Relaxed surfaces of FeNbO4 (I41md)

Miller indices refer to the conventional cell with roughly a = 6.6 Å, c = 6.1 Å. A slab's termination, or an adsorbate's site, needn't be the most stable one. Unless it was free, the lattice is the bulk crystal's, which may come from another functional.

A (100) slab (8 Fe, 8 Nb and 32 O atoms), relaxed in r2SCAN:
48
Lattice="6.0664 0 0 0 6.6214 0 0 0 27.3505" pbc="T T F"
O 4.527 0 7.222
O 1.518 0 7.319
Nb 3.056 0 8.287
Fe 6.015 0 8.463
O 3.078 2.059 8.521
O 6.029 2.054 8.531
O 3.078 4.562 8.521
O 6.029 4.568 8.531
Fe 1.496 3.311 8.902
Nb 4.597 3.311 8.912
O 1.538 0 9.911
O 4.55 0 9.861
O 4.579 3.311 10.738
O 1.512 3.311 10.755
Fe 4.557 0 11.726
Nb 1.59 0 11.762
O 0.055 1.325 11.981
O 3.012 1.311 11.973
O 0.055 5.297 11.981
O 3.012 5.31 11.973
Fe 3.005 3.311 12.088
Nb 0.071 3.311 12.283
O 4.574 3.311 13.338
O 1.532 3.311 13.413
O 4.565 0 13.937
O 1.541 0 14.012
Nb 3.105 0 15.068
Fe 6.038 0 15.262
O 3.088 1.986 15.37
O 6.045 2 15.377
O 3.088 4.635 15.37
O 6.045 4.622 15.377
Fe 1.524 3.311 15.624
Nb 4.623 3.311 15.589
O 1.545 0 16.612
O 4.546 0 16.596
O 4.571 3.311 17.439
O 1.517 3.311 17.49
Nb 1.564 0 18.439
Fe 4.529 0 18.449
O 0.045 1.251 18.83
O 2.996 1.257 18.82
O 0.045 5.37 18.83
O 2.996 5.364 18.82
Fe 2.981 3.311 18.887
Nb 0.023 3.311 19.064
O 4.551 3.311 20.031
O 1.494 3.311 20.129
